Relaxed structures: P-3m1 SnS2(0001) on Fm-3m KBr(100)

9 cells of SnS2(0001) on 5 of KBr(100), with [1-100] along [001]; the film is strained by +3.1% and −0.8% in the plane and −0.8% along its normal. The learned potential PET-MAD placed the film on the substrate, for up to three pairs of terminations. DFT then relaxed up to 6 Å on each side of the interface, with the rest of the substrate held and the rest of the film rigid, and the same atoms of each slab alone.

The interface (30 Br, 30 K, 72 S and 36 Sn atoms), relaxed in r2SCAN+rVV10:
168
Lattice="4.6282 4.6282 0 -13.8845 9.2563 0 0 0 53.76" pbc="T T F"
K -2.313 2.314 6.839
K 2.315 2.314 6.839
Br -4.628 4.626 6.823
Br 0 4.626 6.823
Br 4.628 4.626 6.823
K -6.941 6.942 6.839
K -2.313 6.942 6.839
Br -9.256 9.254 6.823
Br -4.628 9.254 6.823
K -6.941 11.57 6.839
Br -2.319 2.313 10.104
Br 2.309 2.313 10.104
K -4.617 4.636 10.093
K 0.012 4.636 10.093
Br -6.947 6.941 10.104
Br -2.319 6.941 10.104
K -13.873 9.264 10.093
K -9.245 9.264 10.093
K -4.617 9.264 10.093
Br -6.947 11.569 10.104
Br 0 0 13.374
K -2.314 2.314 13.374
K 2.314 2.314 13.374
Br -4.628 4.628 13.374
Br 0 4.628 13.374
K -6.942 6.942 13.374
K -2.314 6.942 13.374
Br -9.256 9.256 13.374
Br -4.628 9.256 13.374
K -6.942 11.57 13.374
K 0 0 16.647
Br -2.314 2.314 16.647
Br 2.314 2.314 16.647
K -4.628 4.628 16.647
K 0 4.628 16.647
Br -6.942 6.942 16.647
Br -2.314 6.942 16.647
K -9.256 9.256 16.647
K -4.628 9.256 16.647
Br -6.942 11.57 16.647
Br 0.007 0.009 19.931
K -2.316 2.314 19.922
K 2.321 2.323 19.924
Br -4.626 4.633 19.932
Br -0.002 4.628 19.929
K -6.938 6.948 19.923
K -2.312 6.947 19.923
Br -9.259 9.255 19.929
Br -4.624 9.262 19.931
K -6.945 11.569 19.922
K 0.013 0.018 23.199
Br -2.326 2.307 23.178
Br 2.341 2.346 23.182
K -4.624 4.637 23.201
K -0.003 4.629 23.195
Br -6.928 6.963 23.181
Br -2.307 6.953 23.18
K -9.262 9.256 23.195
K -4.621 9.27 23.2
Br -6.959 11.559 23.177
S 1.066 1.219 26.415
S -1.46 3.834 26.387
S 2.121 4.827 26.396
S -7.664 5.328 26.41
S -4.076 6.375 26.406
S -0.439 7.429 26.387
S -10.199 7.949 26.386
S -6.609 8.962 26.387
S -9.202 11.531 26.393
Sn -3.026 2.267 27.826
Sn -1.994 5.867 27.835
Sn -8.168 7.414 27.839
Sn -7.139 11.008 27.824
Sn 0.574 3.304 27.856
Sn 4.177 4.326 27.873
Sn -5.589 4.838 27.867
Sn -4.569 8.444 27.87
Sn -10.731 9.981 27.851
S -0.982 1.768 29.297
S 2.627 2.774 29.303
S -3.522 4.322 29.294
S 0.066 5.368 29.293
S -6.125 6.9 29.302
S -2.503 7.909 29.3
S -12.266 8.426 29.295
S -8.668 9.474 29.292
S -5.088 10.512 29.295
S 1.097 1.248 32.3
S -1.474 3.819 32.3
S 2.126 4.848 32.3
S -7.645 5.362 32.3
S -4.045 6.39 32.3
S -0.446 7.419 32.3
S -10.216 7.933 32.3
S -6.617 8.962 32.3
S -9.188 11.533 32.3
Sn -3.022 2.273 33.75
Sn 0.578 3.302 33.75
Sn 4.178 4.33 33.75
Sn -5.593 4.845 33.75
Sn -1.993 5.873 33.75
Sn -8.164 7.416 33.75
Sn -4.564 8.444 33.75
Sn -10.735 9.987 33.75
Sn -7.136 11.016 33.75
S -0.968 1.756 35.198
S 2.631 2.784 35.198
S -3.539 4.327 35.198
S 0.06 5.356 35.198
S -6.111 6.898 35.198
S -2.511 7.927 35.198
S -12.282 8.441 35.198
S -8.682 9.469 35.198
S -5.082 10.498 35.198
S 1.097 1.248 38.183
S -1.474 3.819 38.183
S 2.126 4.848 38.183
S -7.645 5.362 38.183
S -4.045 6.39 38.183
S -0.446 7.419 38.183
S -10.216 7.933 38.183
S -6.617 8.962 38.183
S -9.188 11.533 38.183
Sn -3.022 2.273 39.633
Sn 0.578 3.302 39.633
Sn 4.178 4.33 39.633
Sn -5.593 4.845 39.633
Sn -1.993 5.873 39.633
Sn -8.164 7.416 39.633
Sn -4.564 8.444 39.633
Sn -10.735 9.987 39.633
Sn -7.136 11.016 39.633
S -0.968 1.756 41.081
S 2.631 2.784 41.081
S -3.539 4.327 41.081
S 0.06 5.356 41.081
S -6.111 6.898 41.081
S -2.511 7.927 41.081
S -12.282 8.441 41.081
S -8.682 9.469 41.081
S -5.082 10.498 41.081
S 1.102 1.255 44.061
S -1.469 3.826 44.061
S 2.131 4.854 44.061
S -7.64 5.368 44.061
S -4.04 6.397 44.061
S -0.44 7.425 44.061
S -10.211 7.94 44.061
S -6.611 8.968 44.061
S -9.182 11.539 44.061
Sn -3.014 2.281 45.51
Sn 0.585 3.309 45.51
Sn 4.185 4.338 45.51
Sn -5.586 4.852 45.51
Sn -1.986 5.88 45.51
Sn -8.157 7.423 45.51
Sn -4.557 8.452 45.51
Sn -10.728 9.994 45.51
Sn -7.128 11.023 45.51
S -0.962 1.762 46.958
S 2.638 2.791 46.958
S -3.533 4.333 46.958
S 0.067 5.362 46.958
S -6.104 6.905 46.958
S -2.505 7.933 46.958
S -12.275 8.447 46.958
S -8.675 9.476 46.958
S -5.076 10.504 46.958

The strained slab of P-3m1 SnS2(0001) alone (72 S and 36 Sn atoms), relaxed in r2SCAN+rVV10:
108
Lattice="4.6282 4.6282 0 -13.8845 9.2563 0 0 0 33.6" pbc="T T F"
S 1.1 1.25 6.535
S -1.473 3.822 6.532
S 2.128 4.851 6.533
S -7.644 5.364 6.533
S -4.046 6.392 6.534
S -0.445 7.422 6.534
S -10.213 7.934 6.532
S -6.613 8.964 6.533
S -9.186 11.534 6.533
Sn -3.018 2.275 7.983
Sn 0.583 3.303 7.983
Sn 4.183 4.33 7.983
Sn -5.59 4.846 7.983
Sn -1.99 5.875 7.983
Sn -8.157 7.416 7.982
Sn -4.559 8.445 7.982
Sn -10.729 9.987 7.982
Sn -7.131 11.017 7.982
S -0.964 1.754 9.431
S 2.636 2.782 9.432
S -3.537 4.327 9.431
S 0.063 5.356 9.43
S -6.105 6.899 9.432
S -2.508 7.926 9.433
S -12.276 8.439 9.432
S -8.675 9.467 9.43
S -5.077 10.498 9.43
S 1.106 1.249 12.41
S -1.465 3.82 12.41
S 2.134 4.849 12.41
S -7.636 5.363 12.41
S -4.037 6.391 12.41
S -0.437 7.42 12.41
S -10.208 7.934 12.41
S -6.608 8.963 12.41
S -9.179 11.534 12.41
Sn -3.013 2.274 13.86
Sn 0.587 3.303 13.86
Sn 4.186 4.331 13.86
Sn -5.584 4.846 13.86
Sn -1.984 5.874 13.86
Sn -8.155 7.417 13.86
Sn -4.556 8.445 13.86
Sn -10.726 9.988 13.86
Sn -7.127 11.016 13.86
S -0.96 1.757 15.308
S 2.64 2.785 15.308
S -3.531 4.328 15.308
S 0.069 5.356 15.308
S -6.102 6.899 15.308
S -2.502 7.928 15.308
S -12.273 8.442 15.308
S -8.673 9.47 15.308
S -5.074 10.499 15.308
S 1.106 1.249 18.293
S -1.465 3.82 18.293
S 2.134 4.849 18.293
S -7.636 5.363 18.293
S -4.037 6.391 18.293
S -0.437 7.42 18.293
S -10.208 7.934 18.293
S -6.608 8.963 18.293
S -9.179 11.534 18.293
Sn -3.013 2.274 19.743
Sn 0.587 3.303 19.743
Sn 4.186 4.331 19.743
Sn -5.584 4.846 19.743
Sn -1.984 5.874 19.743
Sn -8.155 7.417 19.743
Sn -4.556 8.445 19.743
Sn -10.726 9.988 19.743
Sn -7.127 11.016 19.743
S -0.96 1.757 21.191
S 2.64 2.785 21.191
S -3.531 4.328 21.191
S 0.069 5.356 21.191
S -6.102 6.899 21.191
S -2.502 7.928 21.191
S -12.273 8.442 21.191
S -8.673 9.47 21.191
S -5.074 10.499 21.191
S 1.111 1.255 24.171
S -1.46 3.827 24.171
S 2.14 4.855 24.171
S -7.631 5.369 24.171
S -4.031 6.398 24.171
S -0.432 7.426 24.171
S -10.202 7.941 24.171
S -6.603 8.969 24.171
S -9.174 11.54 24.171
Sn -3.006 2.282 25.62
Sn 0.594 3.31 25.62
Sn 4.194 4.339 25.62
Sn -5.577 4.853 25.62
Sn -1.977 5.881 25.62
Sn -8.148 7.424 25.62
Sn -4.548 8.453 25.62
Sn -10.719 9.995 25.62
Sn -7.12 11.024 25.62
S -0.953 1.763 27.068
S 2.647 2.792 27.068
S -3.524 4.334 27.068
S 0.075 5.363 27.068
S -6.096 6.906 27.068
S -2.496 7.934 27.068
S -12.267 8.448 27.068
S -8.667 9.477 27.068
S -5.067 10.505 27.068
